Relaxed crystal structures

Ga5GeSb3Te (P1), relaxed in r2SCAN+rVV10:
{"group": "P1", "cell": {"a": 6.038, "b": 7.393, "c": 7.397, "alpha": 80.36, "beta": 65.87, "gamma": 65.96}, "sites": [["Ga", "1a", 0, 0, 0], ["Ga", "1a", 0.1609, 0.3889, 0.1939], ["Ga", "1a", 0.3634, 0.8195, 0.3712], ["Ga", "1a", 0.6152, 0.1914, 0.5514], ["Ga", "1a", 0.7902, 0.6107, 0.7736], ["Ge", "1a", 0.0399, 0.1013, 0.2782], ["Sb", "1a", 0.2439, 0.5, 0.4743], ["Sb", "1a", 0.4299, 0.9056, 0.6753], ["Sb", "1a", 0.8327, 0.7044, 0.0819], ["Te", "1a", 0.6348, 0.2993, 0.88]]}
